Relaxed crystal structures

Ag2CdGeTe2S2 (C2), relaxed in r2SCAN:
{"group": "C2", "cell": {"a": 13.451, "b": 5.962, "c": 5.942, "beta": 114.45}, "sites": [["Ag", "4c", 0.2485, 0, 0.3121], ["Cd", "2a", 0, 0.5101, 0], ["Ge", "2b", 0, 0.049, 0.5], ["Te", "4c", 0.1327, 0.7941, 0.853], ["S", "4c", 0.1087, 0.2518, 0.3733]]}
